Relaxed surfaces of Hf2Zr2C3 (C2/c)

Miller indices refer to the conventional cell with roughly a = 6.6 Å, b = 13.2 Å, c = 5.7 Å, beta = 125.3°. A slab's termination, or an adsorbate's site, needn't be the most stable one. Unless it was free, the lattice is the bulk crystal's, which may come from another functional.

A (24-1) slab (30 C, 20 Hf and 20 Zr atoms), relaxed in r2SCAN:
70
Lattice="9.3372 0 0 4.6817 9.3657 0 0 0 24.5297" pbc="T T F"
Zr 8.031 6.969 7.549
C 5.832 2.341 7.566
C 10.487 2.378 7.612
Hf 5.836 4.629 7.626
C 3.52 4.702 7.6
C 8.153 4.677 7.579
Zr 3.623 6.895 7.64
C 5.839 6.97 7.558
C 8.172 9.364 7.609
Zr 1.261 0.044 7.681
Zr 5.704 0.116 7.663
Hf 3.503 2.38 7.725
Hf 8.148 2.455 7.714
Hf 10.492 4.585 7.691
C 1.166 0.005 9.907
C 5.819 0.023 9.898
C 3.491 2.341 9.927
Hf 5.82 2.286 9.944
Hf 10.504 2.34 9.886
C 8.146 2.376 9.909
Zr 3.421 4.665 9.906
C 10.499 4.689 9.899
C 3.519 7.031 9.897
Hf 8.179 0.028 9.982
Hf 3.483 0.09 9.957
Zr 8.245 4.656 9.951
Zr 5.768 7.103 9.961
Zr 10.603 7.051 9.976
Hf 5.825 0.004 12.158
C 8.159 0.009 12.243
Zr 8.078 2.343 12.179
C 3.492 0.02 12.279
Zr 3.583 2.279 12.267
C 5.83 2.347 12.253
C 8.169 4.721 12.277
Zr 10.416 4.79 12.263
C 10.507 7.048 12.251
C 5.84 7.059 12.287
Hf 12.843 7.136 12.271
Hf 5.838 9.298 12.259
Zr 5.921 4.725 12.351
Hf 8.174 7.064 12.371
Hf 5.82 7.04 14.547
C 1.143 0.037 14.632
Zr 3.397 0.017 14.554
Zr 1.241 2.403 14.624
C 3.501 2.38 14.631
Zr 5.754 2.413 14.579
Hf 3.495 4.728 14.644
C 5.853 4.692 14.62
C 10.508 4.728 14.603
Hf 8.179 4.783 14.586
C 8.18 7.046 14.632
Hf 10.516 6.979 14.573
C 12.833 7.064 14.623
Zr 12.913 9.331 14.569
Hf 3.507 2.484 16.839
Hf 5.852 4.614 16.816
Hf 10.497 4.688 16.804
Zr 12.738 7.024 16.848
Zr 1.039 0.173 16.889
Hf 8.164 2.44 16.904
C 10.48 2.366 16.93
C 3.512 4.69 16.918
Zr 8.295 6.952 16.867
C 10.509 7.07 16.921
Zr 5.968 0.099 16.981
C 8.16 0.098 16.972
C 5.846 2.392 16.951
C 8.167 4.728 16.964

A (001) slab (18 C, 12 Hf and 12 Zr atoms), relaxed in r2SCAN:
42
Lattice="6.6101 0 0 -3.305 6.635 0 0 0 26.8502" pbc="T T F"
Zr 0.914 0.919 7.555
C -0.812 2.524 7.596
C 2.468 2.488 7.557
C -0.853 5.808 7.597
Zr 4.087 0.902 7.702
Hf 0.765 4.068 7.707
Hf 4.19 4.1 7.705
C 4.135 0.848 9.913
C 0.825 4.138 9.909
C 4.137 4.133 9.914
Zr -0.793 5.756 9.854
Hf -0.873 2.542 9.952
Hf 2.527 2.538 9.951
Zr 2.422 5.737 9.994
Zr 4.174 0.885 12.17
C -0.82 2.473 12.257
C 2.483 2.505 12.258
Hf 0.875 4.082 12.255
Hf 4.085 4.077 12.257
C 2.49 5.793 12.258
Zr 0.79 0.896 12.361
Zr 2.533 5.739 14.489
C 0.833 0.842 14.592
Hf -0.762 2.558 14.593
Hf 2.448 2.553 14.595
C 0.841 4.13 14.592
C 4.144 4.162 14.593
Zr -0.851 5.75 14.68
Zr 0.902 0.898 16.857
C -0.813 2.502 16.936
C 2.499 2.497 16.941
Hf 0.797 4.097 16.899
Hf 4.197 4.093 16.898
C -0.811 5.787 16.938
Zr 4.117 0.879 16.996
Hf -0.866 2.535 19.146
Hf 2.558 2.567 19.143
Zr -0.764 5.733 19.148
C 4.176 0.827 19.253
C 0.855 4.147 19.293
C 4.136 4.111 19.254
Zr 2.41 5.715 19.295

A (010) slab (12 C, 8 Hf and 8 Zr atoms), relaxed in r2SCAN:
28
Lattice="5.7254 0 0 -1.899 5.3899 0 0 0 26.5826" pbc="T T F"
Zr -0.31 1.259 7.602
Zr 1.274 4.131 7.602
C 1.431 0 7.657
C 4.294 0 9.048
C 0.482 2.695 9.104
Hf 2.389 1.309 9.225
Hf -1.425 4.081 9.225
Hf -0.447 1.389 10.746
Hf 1.411 4.001 10.746
C 1.431 0 10.807
C 3.345 2.695 10.82
Zr 2.342 1.433 12.4
C 0.482 2.695 12.447
Zr -1.378 3.957 12.4
C 3.345 2.695 14.136
Zr 5.205 1.433 14.183
Zr 1.485 3.957 14.183
C 4.294 0 15.776
Hf 2.415 1.389 15.837
C 0.482 2.695 15.762
Hf 4.274 4.001 15.837
Hf 5.252 1.309 17.357
Hf 1.438 4.081 17.357
C 1.431 0 17.535
C 3.345 2.695 17.478
C 4.294 0 18.926
Zr 2.552 1.259 18.981
Zr 4.137 4.131 18.981

A (110) slab (18 C, 12 Hf and 12 Zr atoms), relaxed in r2SCAN:
42
Lattice="5.7254 0 0 1.9132 7.1614 0 0 0 29.3339" pbc="T T F"
Hf 5.264 2.935 7.675
Zr 2.446 1.379 8.249
C 6.102 4.783 8.245
C 3.44 3.24 8.781
Zr 7.066 6.801 8.782
C 0.534 1.805 9.28
Hf 4.337 5.257 9.49
C 3.348 0.221 9.935
Hf 1.451 3.862 9.928
Zr 4.411 2.258 10.593
C 2.383 5.86 10.553
Zr 1.481 0.645 11.159
C 5.266 4.336 11.26
Hf 6.188 6.297 11.85
Hf 3.381 4.919 12.505
C 4.309 6.868 13.112
Zr 6.177 3.396 13.167
C 1.447 5.342 13.735
Zr 3.295 1.733 13.828
C 4.309 3.823 14.35
Hf 0.514 0.181 14.415
Hf 5.24 5.904 14.919
C 1.445 2.262 14.984
Zr 2.459 4.352 15.506
C 4.307 0.743 15.598
Zr 5.302 2.689 16.166
C 3.358 6.379 16.222
Hf 2.373 1.166 16.829
Hf 7.205 6.949 17.484
C 0.488 1.749 18.074
Zr 4.273 5.44 18.175
Zr 1.343 3.827 18.741
C 3.371 0.225 18.781
Hf 4.303 2.223 19.406
C 2.406 5.864 19.399
Hf 1.417 0.828 19.844
C 5.22 4.28 20.054
C 2.314 2.845 20.553
Zr 6.326 6.445 20.552
C 5.377 1.302 21.088
Zr 3.308 4.706 21.084
Hf 6.216 3.15 21.659

A (100) slab (24 C, 16 Hf and 16 Zr atoms), relaxed in r2SCAN:
56
Lattice="5.7254 0 0 0 13.27 0 0 0 25.6991" pbc="T T F"
Zr 2.491 0.821 7.629
Zr 5.353 12.449 7.629
Hf 5.267 2.515 7.692
Hf 2.404 10.755 7.692
C 0.553 0.865 8.783
C 3.452 2.393 8.82
C 0.589 10.877 8.82
C 3.416 12.405 8.783
C 0.383 4.016 8.888
C 3.246 9.254 8.888
Hf 1.457 2.527 10.119
Hf 4.319 10.743 10.119
Zr 4.415 0.821 10.175
Hf 4.34 3.987 10.233
Zr 1.324 5.661 10.172
Zr 4.187 7.609 10.172
Hf 1.478 9.283 10.233
Zr 1.552 12.449 10.175
C 5.254 5.784 11.406
C 2.392 7.486 11.406
C 2.376 4.153 11.454
C 5.239 9.117 11.454
C 5.272 2.477 11.554
C 2.41 10.793 11.554
Zr 3.39 5.748 12.689
Zr 0.527 7.522 12.689
Hf 0.46 4.083 12.799
Hf 3.323 9.187 12.799
Hf 3.381 2.552 12.9
Hf 0.518 10.718 12.9
Zr 0.451 0.887 13.01
Zr 3.314 12.383 13.01
C 4.294 4.158 14.145
C 1.431 9.112 14.145
C 1.465 2.482 14.245
C 4.327 10.788 14.245
C 4.312 0.851 14.293
C 1.449 12.419 14.293
Zr 2.517 0.974 15.527
Hf 5.226 2.648 15.466
Zr 5.152 5.814 15.524
Zr 2.289 7.456 15.524
Hf 2.363 10.622 15.466
Zr 5.379 12.296 15.527
Hf 2.384 4.108 15.58
Hf 5.247 9.162 15.58
C 3.458 2.619 16.811
C 0.595 10.651 16.811
C 0.389 4.242 16.879
C 3.287 5.77 16.916
C 0.425 7.5 16.916
C 3.252 9.028 16.879
Hf 4.299 4.12 18.007
Hf 1.437 9.15 18.007
Zr 1.35 5.814 18.07
Zr 4.213 7.456 18.07

A (15-1) slab (30 C, 20 Hf and 20 Zr atoms), relaxed in r2SCAN:
70
Lattice="5.7147 0 0 1.899 15.0425 0 0 0 27.6712" pbc="T T F"
Zr 5.018 7.199 7.624
Hf 5.935 10.319 7.983
C 3.277 6.086 8.166
C 4.234 9.094 8.382
Zr 1.523 4.916 8.668
C 5.071 12.069 8.769
Hf 2.379 7.938 9.04
Hf 3.281 10.977 9.358
C 6.147 6.663 9.481
Zr 4.181 14.008 9.465
C 1.333 9.869 9.797
Zr 3.296 2.211 9.929
Hf 4.231 5.506 10.156
C 2.465 12.958 10.166
C 1.515 1.028 10.393
Hf 5.225 8.536 10.469
C 2.379 4.181 10.568
Zr 6.288 11.833 10.685
C 3.292 7.392 11.03
Zr 7.297 14.915 11.03
Hf 0.528 2.995 11.305
Hf 1.379 6.192 11.525
C 4.289 1.805 11.841
Zr 2.245 9.306 11.886
C 5.234 4.956 12.176
Zr 3.238 12.469 12.334
Hf 2.371 0.628 12.531
C 6.161 8.11 12.502
Hf 3.369 3.689 12.711
C 7.127 11.282 12.852
Zr 4.37 6.872 13.036
C 2.384 14.417 13.09
C 1.431 2.522 13.312
Zr 5.311 10.11 13.491
Hf 6.217 13.208 13.81
Hf 5.206 1.331 13.862
Zr 6.111 4.429 14.18
C 4.277 12.017 14.359
C 3.323 0.122 14.582
Zr 1.337 7.667 14.635
C 4.295 3.258 14.82
Hf 2.339 10.851 14.96
Hf 3.337 13.911 15.14
C 5.261 6.429 15.169
Zr 2.47 2.07 15.337
C 6.188 9.583 15.495
Zr 3.463 5.234 15.786
C 7.133 12.734 15.83
Hf 4.329 8.348 16.146
Hf 5.179 11.544 16.366
C 2.415 7.147 16.641
Zr 6.024 14.667 16.641
Zr 5.134 2.706 16.986
C 3.328 10.358 17.103
Hf 6.198 6.003 17.202
C 4.192 13.511 17.278
C 3.243 1.581 17.505
Hf 1.477 9.033 17.515
Zr 2.412 12.328 17.742
C 4.375 4.67 17.875
Zr 1.526 0.531 18.206
C 5.275 7.876 18.19
Hf 2.426 3.562 18.313
Hf 3.329 6.601 18.632
C 0.636 2.47 18.902
Zr 4.185 9.623 19.003
C 1.473 5.445 19.289
C 2.431 8.453 19.506
Hf 5.488 4.22 19.688
Zr 6.405 7.34 20.047

A (130) slab (18 C, 12 Hf and 12 Zr atoms), relaxed in r2SCAN:
42
Lattice="5.7254 0 0 0.0142 10.4589 0 0 0 25.4802" pbc="T T F"
Zr 4.949 8.793 7.558
C 4.146 6.873 7.956
Hf 3.301 4.94 8.371
C 3.319 9.816 8.367
Hf 2.364 7.84 8.909
Zr 1.604 0.445 9.125
C 1.506 5.742 9.196
C 0.444 8.964 9.402
Zr 0.532 3.802 9.629
Hf 5.251 6.808 9.915
C 4.322 4.726 10.287
Hf 4.307 9.891 10.428
Zr 3.315 2.665 10.893
C 3.356 7.881 10.863
C 2.395 0.534 11.208
Zr 2.477 5.761 11.247
C 1.434 3.674 11.674
Hf 1.471 8.997 11.685
Hf 0.503 1.567 12.171
Zr 5.283 4.602 12.515
C 5.267 9.954 12.532
C 4.285 2.63 12.948
Zr 4.269 7.982 12.965
Hf 3.309 0.559 13.31
Hf 2.356 3.588 13.795
C 2.393 8.911 13.806
Zr 1.349 6.824 14.233
C 1.417 1.592 14.273
C 0.47 4.704 14.617
Zr 0.511 9.92 14.587
Hf 5.245 2.693 15.052
C 5.23 7.859 15.194
Hf 4.3 5.777 15.565
Zr 3.294 8.782 15.851
C 3.382 3.621 16.078
C 2.32 6.842 16.284
Zr 2.208 1.681 16.355
Hf 1.463 4.745 16.571
C 0.508 2.769 17.113
Hf 0.525 7.644 17.109
C 5.406 5.711 17.524
Zr 4.603 3.792 17.922

A (13-1) slab (18 C, 12 Hf and 12 Zr atoms), relaxed in r2SCAN:
42
Lattice="5.7147 0 0 -0.0035 10.4707 0 0 0 24.7778" pbc="T T F"
Hf 4.061 3.706 7.679
Zr 3.24 0.527 8.058
C 3.18 5.594 8.051
Zr 2.291 7.656 8.314
C 2.382 2.579 8.355
C 1.488 9.927 8.744
Hf 1.4 4.657 8.873
Hf 0.525 1.561 9.23
C 0.576 6.787 9.196
C 5.178 3.661 9.537
Zr 5.388 8.919 9.623
C 4.274 0.501 10.004
Zr 4.409 5.798 9.961
Hf 3.353 2.529 10.497
Hf 2.362 9.986 10.935
C 1.408 1.538 11.291
Zr 1.349 6.815 11.415
Zr 0.368 3.601 11.709
C 0.482 8.884 11.731
Hf 5.199 0.497 12.074
C 5.248 5.761 12.185
C 4.272 2.594 12.593
Hf 4.32 7.858 12.704
C 3.32 9.941 13.047
Zr 3.437 4.754 13.069
Zr 2.456 1.54 13.363
C 2.398 6.817 13.486
Hf 1.44 8.839 13.843
Hf 0.452 5.826 14.281
Zr 5.111 2.557 14.817
C 5.245 7.854 14.774
C 4.342 4.694 15.241
Zr 4.128 9.907 15.155
Hf 3.28 6.794 15.548
C 3.229 1.568 15.582
Hf 2.405 3.698 15.905
C 2.313 8.899 16.034
C 1.423 5.776 16.423
Zr 1.514 0.699 16.464
C 0.625 2.761 16.727
Zr 0.565 7.828 16.72
Hf 5.459 4.649 17.099

A (081) slab (42 C, 28 Hf and 28 Zr atoms), relaxed in r2SCAN:
98
Lattice="6.6101 0 0 -3.3422 19.818 0 0 0 29.8217" pbc="T T F"
C 4.139 0.963 7.712
Zr -2.489 18.654 8.446
Zr 0.79 18.84 8.384
Hf 2.585 1.642 9.038
Hf 5.721 1.613 9.047
C -2.503 16.681 9.249
C 2.468 19.349 9.768
C -0.855 19.357 9.803
Zr 4.084 14.654 9.983
Zr 0.826 14.353 10.103
C 4.154 2.287 10.441
C 0.825 2.354 10.427
Hf -0.89 17.225 10.749
Hf 2.488 17.255 10.733
C 0.807 12.378 10.912
Hf 0.877 0.148 11.314
Hf 4.099 0.115 11.349
C -0.852 15.018 11.391
C 2.456 15.041 11.449
Zr 0.795 10.351 11.622
Zr 4.139 10.153 11.682
Zr 2.456 2.854 11.944
Zr 5.847 2.99 11.853
C -2.508 17.819 12.199
C 0.798 17.812 12.218
C 4.121 8.139 12.354
Hf 2.427 12.914 12.401
Hf -0.81 12.952 12.394
C 2.479 0.796 12.855
Zr 4.131 6.031 12.891
Zr 0.807 5.781 12.976
C 2.46 10.726 13.026
Hf -2.547 15.623 12.989
Hf 0.848 15.629 12.988
C -0.837 10.746 13.077
C 0.812 3.629 13.526
Zr 2.408 18.305 13.712
Zr -0.823 18.48 13.651
Hf 2.506 8.612 13.848
Hf -0.876 8.577 13.875
C 0.806 13.475 13.881
C 4.114 13.482 13.889
Zr 0.866 1.504 14.403
C -0.838 6.335 14.372
C 2.466 6.342 14.391
Zr 4.086 1.314 14.488
Hf 4.165 11.28 14.626
C 2.452 16.224 14.553
Hf 0.774 11.274 14.654
Hf 2.417 4.139 15.196
Hf 5.808 4.145 15.168
Zr 2.496 14.105 15.334
C 0.789 19.013 15.269
C 0.81 9.084 15.449
C 4.116 9.077 15.431
Zr -0.894 13.915 15.419
C 2.468 1.937 15.932
C 5.777 1.944 15.941
Hf 0.848 6.842 15.946
Hf 4.076 6.807 15.973
Zr 0.832 16.932 16.109
Zr -2.547 16.756 16.17
C -0.84 11.79 16.295
C 0.809 4.673 16.745
C 4.122 4.693 16.796
Zr -0.835 9.638 16.846
Hf -0.823 19.614 16.833
Hf 2.392 19.608 16.834
Zr 2.451 9.388 16.931
C 4.103 14.623 16.966
Hf 0.782 2.467 17.428
Hf 4.155 2.505 17.421
C 2.461 7.28 17.467
C -0.862 17.417 17.623
C 2.442 17.425 17.604
Zr 4.127 12.565 17.878
Zr 0.735 12.429 17.969
Zr 2.444 5.266 18.14
Zr -0.822 5.068 18.2
C 0.824 0.401 18.431
C 4.127 0.378 18.372
Hf -0.904 15.271 18.507
Hf 2.483 15.304 18.473
C 5.775 3.041 18.91
Hf -2.48 18.012 19.073
Hf 0.752 17.981 19.089
C -0.853 13.065 19.395
C 2.428 13.132 19.38
Zr 5.756 1.065 19.719
Zr 2.499 0.765 19.838
C -2.515 15.88 20.019
C 0.772 15.888 20.054
C -0.867 18.556 20.573
Hf 0.861 13.806 20.775
Hf 3.997 13.777 20.784
Zr 2.45 16.397 21.437
Zr -0.881 16.583 21.376
C 2.443 14.455 22.11

A (150) slab (30 C, 20 Hf and 20 Zr atoms), relaxed in r2SCAN:
70
Lattice="5.7254 0 0 -1.8847 15.0198 0 0 0 28.7998" pbc="T T F"
Zr -0.814 6.562 7.6
C 3.254 7.76 8.121
C 4.117 4.805 8.435
Zr 1.525 8.93 8.652
Hf 2.34 5.957 9.146
Hf 3.278 3.019 9.313
C 0.417 7.159 9.377
C 1.482 3.997 9.915
Zr 3.207 11.572 9.91
Hf 4.274 8.324 10.121
Hf -0.497 5.21 10.37
C 1.484 12.674 10.519
C 2.382 9.617 10.605
Zr 0.511 2.22 10.793
C 3.332 6.471 11.034
Zr -0.221 13.906 11.001
C 4.305 3.272 11.219
Hf 0.485 10.82 11.326
Hf 1.453 7.74 11.554
C -1.412 12.085 11.73
Zr 2.447 4.507 11.915
C -0.476 8.872 12.16
Zr 3.307 1.423 12.266
Hf 2.426 13.161 12.498
Hf 3.321 10.061 12.669
C 1.423 2.575 12.806
C 0.52 14.421 13.02
Zr 4.267 7.042 13.051
C 1.453 11.282 13.323
Zr -0.448 3.672 13.423
C 2.393 8.15 13.641
Hf 0.499 0.627 13.743
Hf -0.42 12.558 13.895
Zr 0.54 9.298 14.134
C 4.281 1.836 14.267
C 3.372 13.697 14.533
Zr 1.388 6.235 14.666
Hf 2.347 2.975 14.905
Hf 1.428 14.906 15.056
C -0.466 7.383 15.159
Zr 2.375 11.861 15.377
C 0.474 4.251 15.477
Zr 3.386 8.491 15.749
C 1.407 1.112 15.78
C 0.504 12.958 15.994
Hf 4.332 5.472 16.131
Hf 5.227 2.372 16.302
Zr -1.38 14.11 16.534
C 2.404 6.661 16.64
Zr -0.519 11.026 16.884
C 3.339 3.448 17.07
Hf 0.475 7.793 17.246
Hf 1.442 4.713 17.474
C 3.348 12.261 17.581
Zr 2.148 1.627 17.799
C 4.321 9.062 17.766
Zr 1.416 13.313 18.006
C -0.455 5.916 18.195
C 0.444 2.859 18.281
Hf 2.425 10.323 18.43
Hf 3.378 7.209 18.678
Zr 4.446 3.961 18.89
C 0.445 11.536 18.884
C 1.51 8.374 19.423
Hf -1.35 12.514 19.487
Hf -0.413 9.576 19.653
Zr 0.402 6.603 20.147
C 3.536 10.728 20.364
C 4.399 7.773 20.679
Zr 2.742 8.971 21.2

A (111) slab (24 C, 16 Hf and 16 Zr atoms), relaxed in r2SCAN:
56
Lattice="7.4126 0 0 2.9876 10.0354 0 0 0 26.1894" pbc="T T F"
Zr 3.205 9.558 7.579
C 5.64 0.248 7.943
Hf 3.463 0.706 8.273
C 1.093 1.297 8.47
Hf 2.429 6.426 8.56
Zr 6.27 2.047 8.797
C 7.864 7.023 8.912
C 4.032 2.579 9.165
Zr 5.689 7.605 9.184
C 3.29 8.285 9.374
Hf 1.911 3.132 9.593
Hf 8.509 8.89 9.835
C 6.338 9.582 10.124
Zr 4.709 4.526 10.236
C 2.567 5.219 10.388
Zr 1.197 0.196 10.475
Hf 7.827 5.948 10.892
C 5.591 6.547 11.14
Hf 4.008 1.525 11.269
Zr 3.337 7.2 11.436
C 1.874 2.17 11.561
C 8.539 7.851 11.903
Zr 7.084 2.847 11.991
C 4.807 3.497 12.213
Hf 6.396 8.499 12.238
Hf 2.565 4.093 12.547
C 7.784 4.807 12.916
Zr 9.233 9.766 13.039
Zr 5.633 5.507 13.15
C 4.093 0.431 13.273
Hf 1.901 1.144 13.642
C 7.071 1.741 13.976
Hf 8.469 6.773 13.952
Zr 4.794 2.39 14.198
C 6.326 7.422 14.286
C 2.591 3.068 14.629
Zr 4.116 8.073 14.753
Hf 7.87 3.713 14.92
C 9.274 8.726 15.049
Hf 7.039 9.325 15.297
Zr 3.269 5.042 15.714
C 1.898 0.018 15.801
Zr 7.169 0.712 15.953
C 8.528 5.691 16.065
Hf 6.357 6.383 16.354
Hf 2.555 2.105 16.597
C 4.163 6.988 16.816
C 7.846 2.659 17.024
Zr 9.177 7.668 17.006
C 7.001 8.249 17.277
Zr 5.608 3.19 17.393
Hf 5.024 8.847 17.629
C 3.372 3.941 17.719
Hf 8.415 4.532 17.916
C 6.237 4.989 18.246
Zr 4.248 5.715 18.61

A (041) slab (24 C, 16 Hf and 16 Zr atoms), relaxed in r2SCAN:
56
Lattice="6.6101 0 0 -3.3236 11.4545 0 0 0 25.8174" pbc="T T F"
Hf -0.789 7.96 7.722
Hf 2.399 7.984 7.693
Zr 2.547 2.463 7.817
Zr 0.803 5.284 7.752
C -2.502 8.891 8.709
C 0.809 8.962 8.789
C 2.473 0.748 8.889
C 0.89 3.384 8.851
C -0.775 6.198 8.913
C 2.393 6.203 8.907
Zr -0.784 10.183 9.848
Zr 2.439 9.877 10.146
Zr 0.857 1.581 10.232
Hf 4.059 7.062 10.163
Zr 4.068 1.479 10.344
Hf -0.789 4.353 10.285
Hf 2.439 4.371 10.339
Hf 0.843 7.129 10.312
C 2.492 8.124 11.524
C 0.793 10.994 11.464
C 2.471 2.395 11.595
C 5.78 2.433 11.58
C 0.804 5.249 11.614
C 4.13 5.254 11.587
Zr 0.861 9.208 12.844
Hf 2.529 0.518 12.931
Hf 5.74 0.517 12.917
Hf 0.776 3.325 12.886
Hf 4.175 3.326 12.9
Zr 2.506 6.263 12.873
Zr -2.524 9.035 12.945
Zr -0.88 6.09 12.973
C 0.834 1.448 14.222
C 4.135 1.41 14.238
C -0.823 10.049 14.204
C 2.462 10.043 14.23
C 4.1 7.174 14.294
C -0.811 4.304 14.354
Zr 5.847 2.365 15.473
Hf -0.862 8.168 15.505
Hf -2.458 10.927 15.479
Hf 0.77 10.944 15.533
Zr 2.448 2.263 15.586
Zr 4.153 5.421 15.671
Hf 2.533 8.236 15.655
Zr 0.765 5.115 15.97
C 0.832 3.095 16.929
C -2.411 9.095 16.91
C 0.757 9.1 16.904
C 2.415 0.46 16.967
C -0.827 6.335 17.028
C 2.483 6.407 17.109
Zr 0.758 1.38 18
Hf 0.77 7.337 18.096
Hf 4.192 7.314 18.124
Zr -0.822 10.014 18.066
